Relaxed surfaces of ZrPa2N3 (P63/mmc)

Miller indices refer to the conventional cell with roughly a = 3.3 Å, c = 17.5 Å. A slab's termination, or an adsorbate's site, needn't be the most stable one. Unless it was free, the lattice is the bulk crystal's, which may come from another functional.

A (10-10) slab (18 N, 12 Pa and 6 Zr atoms), relaxed in RPBE:
36
Lattice="3.399 0 0 0 17.2232 0 0 0 24.331" pbc="T T F"
N 0 8.234 8.08
Zr 0 12.961 8.079
Pa 1.7 7.014 8.693
N 1.7 11.563 8.713
N 1.7 14.36 8.726
Pa 1.7 1.622 8.847
Pa 0 10.054 9.51
Pa 0 15.818 9.58
N 0 2.874 9.83
N 0 5.786 9.798
N 1.7 8.545 10.504
N 1.7 0.071 10.615
Zr 1.7 12.938 10.698
Zr 1.7 4.329 10.807
N 0 11.54 11.607
N 0 14.358 11.6
Pa 0 1.45 11.784
Pa 0 7.185 11.752
Pa 1.7 10.062 12.547
Pa 1.7 15.796 12.579
N 1.7 2.928 12.724
N 1.7 5.747 12.731
Zr 0 12.941 13.524
Zr 0 4.326 13.633
N 0 8.683 13.716
N 0 17.156 13.827
N 1.7 11.486 14.501
N 1.7 14.397 14.533
Pa 1.7 1.442 14.821
Pa 1.7 7.207 14.751
Pa 0 10.233 15.484
N 0 2.952 15.618
N 0 5.748 15.605
Pa 0 15.626 15.638
Zr 1.7 4.35 16.252
N 1.7 16.846 16.251

A (10-10) slab with N added as an adsorbate (37 N, 24 Pa and 12 Zr atoms), relaxed in RPBE with the first 44 atoms held:
73
Lattice="6.7981 0 0 0 17.2232 0 0 0 24.331" pbc="T T F"
N 0 8.234 6.83
N 3.399 8.234 6.83
Zr 0 12.961 6.829
Zr 3.399 12.961 6.829
Pa 1.7 7.014 7.443
Pa 5.099 7.014 7.443
N 1.7 11.563 7.463
N 5.099 11.563 7.463
N 1.7 14.36 7.476
N 5.099 14.36 7.476
Pa 1.7 1.622 7.597
Pa 5.099 1.622 7.597
Pa 0 10.054 8.26
Pa 3.399 10.054 8.26
Pa 0 15.818 8.33
Pa 3.399 15.818 8.33
N 0 5.786 8.548
N 3.399 5.786 8.548
N 0 2.874 8.58
N 3.399 2.874 8.58
N 1.7 8.545 9.254
N 5.099 8.545 9.254
N 1.7 0.071 9.365
N 5.099 0.071 9.365
Zr 1.7 12.938 9.448
Zr 5.099 12.938 9.448
Zr 1.7 4.329 9.557
Zr 5.099 4.329 9.557
N 0 14.358 10.35
N 3.399 14.358 10.35
N 0 11.54 10.357
N 3.399 11.54 10.357
Pa 0 1.45 10.534
Pa 3.399 1.45 10.534
Pa 0 7.185 10.502
Pa 3.399 7.185 10.502
Pa 1.7 10.062 11.297
Pa 5.099 10.062 11.297
Pa 1.7 15.796 11.329
Pa 5.099 15.796 11.329
N 1.7 2.928 11.474
N 5.099 2.928 11.474
N 1.7 5.747 11.481
N 5.099 5.747 11.481
Zr 0.017 12.943 12.264
Zr 3.383 12.943 12.263
Zr 3.404 4.328 12.385
Zr 6.794 4.328 12.385
N 3.424 8.692 12.503
N 6.773 8.692 12.503
N 0.001 17.155 12.575
N 3.398 17.155 12.575
N 1.7 11.539 13.196
N 5.099 11.407 13.297
N 1.7 14.403 13.281
N 5.099 14.383 13.279
Pa 1.699 7.197 13.482
Pa 5.098 7.219 13.548
Pa 1.699 1.439 13.572
Pa 5.099 1.437 13.572
Pa 0.027 10.233 14.299
Pa 3.371 10.233 14.299
N 0.001 2.946 14.369
N 3.398 2.946 14.369
N 0.005 5.739 14.356
N 3.394 5.739 14.356
Pa 3.401 15.622 14.388
Pa 6.796 15.622 14.388
Zr 1.699 4.348 15.003
Zr 5.098 4.337 15.006
N 5.098 9.128 14.985
N 1.699 16.843 14.997
N 5.099 16.846 15
